Relaxed surfaces of Sr2HfTiO6 (Pc)

Miller indices refer to the conventional cell with roughly a = 8.0 Å, b = 5.7 Å, c = 5.7 Å, beta = 90.1°. A slab's termination, or an adsorbate's site, needn't be the most stable one. Unless it was free, the lattice is the bulk crystal's, which may come from another functional.

A (100) slab (4 Hf, 24 O, 8 Sr and 4 Ti atoms), relaxed in r2SCAN with the first 20 atoms held:
40
Lattice="5.6625 0 0 0 5.6666 0 0 0 29.6482" pbc="T T F"
O 4.419 0.105 11.899
Sr 4.261 2.793 11.92
O 1.244 2.938 11.899
Sr 1.401 5.626 11.92
O 2.844 1.531 13.715
O 2.818 4.364 13.715
Ti 1.417 2.743 13.82
Ti 4.245 5.577 13.82
O 0.061 1.456 13.937
O 5.602 4.289 13.937
Sr 4.225 2.831 15.711
Sr 1.438 5.664 15.711
O 4.079 0.073 15.753
O 1.584 2.906 15.753
O 5.338 1.778 17.722
O 0.325 4.611 17.722
Hf 4.249 0.024 17.828
Hf 1.413 2.857 17.828
O 2.507 1.129 17.952
O 3.155 3.962 17.952
O 1.639 2.797 7.742
O 4.023 5.63 7.742
Sr 1.502 0.182 7.87
Sr 4.16 3.015 7.87
O 5.325 1.809 9.673
O 0.337 4.642 9.673
Hf 4.249 0.062 9.782
Hf 1.414 2.895 9.782
O 2.495 1.135 9.949
O 3.168 3.968 9.949
O 4.395 0.088 19.918
O 1.268 2.921 19.918
Sr 4.236 2.8 20.065
Sr 1.427 5.634 20.065
O 2.783 1.543 21.748
Ti 1.381 2.728 21.739
O 2.88 4.377 21.748
Ti 4.281 5.562 21.739
O 0.018 1.536 21.893
O 5.645 4.37 21.893

A (011) slab (6 Hf, 36 O, 12 Sr and 6 Ti atoms), relaxed in r2SCAN with the first 20 atoms held:
60
Lattice="8.0111 0 0 0.0104 8.0109 0 0 0 25.9449" pbc="T T F"
Sr 3.769 0.969 11.732
Sr 7.989 1.026 11.726
Sr 7.994 5.011 11.705
O 5.781 2.498 11.777
O 1.997 3.003 11.817
Sr 3.774 5.005 11.763
O 1.78 6.904 11.818
O 6.019 7.42 11.778
O 6.013 4.958 13.322
O 1.992 0.913 13.734
O 7.968 2.793 13.699
Ti 1.878 3.051 13.687
O 3.816 6.819 13.684
Ti 1.883 7.054 13.685
Hf 5.885 2.963 13.77
O 1.775 4.918 13.839
Hf 5.891 6.972 13.773
O 3.811 3.051 13.922
O 7.973 7.042 13.943
O 5.776 0.953 14.239
O 5.939 3.342 7.733
O 5.837 6.608 7.728
O 1.817 2.832 7.83
O 1.938 7.093 7.825
Sr 7.818 4.966 7.918
Sr 3.767 0.933 8.001
Sr 0.057 0.998 7.966
Sr 4.005 4.98 7.956
O 6.011 0.959 9.281
O 3.819 2.791 9.686
Ti 1.904 3.042 9.701
O 2.026 4.94 9.702
O 7.965 6.799 9.696
Ti 1.883 7.007 9.705
O 1.762 0.923 9.835
Hf 5.888 2.949 9.758
O 7.96 3.063 9.849
Hf 5.907 6.99 9.757
O 3.828 7.095 9.834
O 5.731 4.965 10.089
O 1.784 2.888 15.708
O 1.991 6.983 15.702
O 5.986 3.382 15.803
Sr 8.014 5.032 15.836
O 5.813 6.517 15.799
Sr 3.791 1.004 15.92
Sr 7.94 0.993 15.912
Sr 3.745 4.976 15.852
Ti 1.85 3.065 17.533
Ti 1.899 7.082 17.533
O 1.877 0.881 17.64
O 5.874 0.94 17.591
O 3.808 2.938 17.593
O 1.866 4.887 17.556
O 7.966 6.925 17.574
O 7.97 2.902 17.742
Hf 5.893 3.029 17.743
O 3.803 6.911 17.72
Hf 5.876 6.883 17.736
O 5.899 4.948 18.304
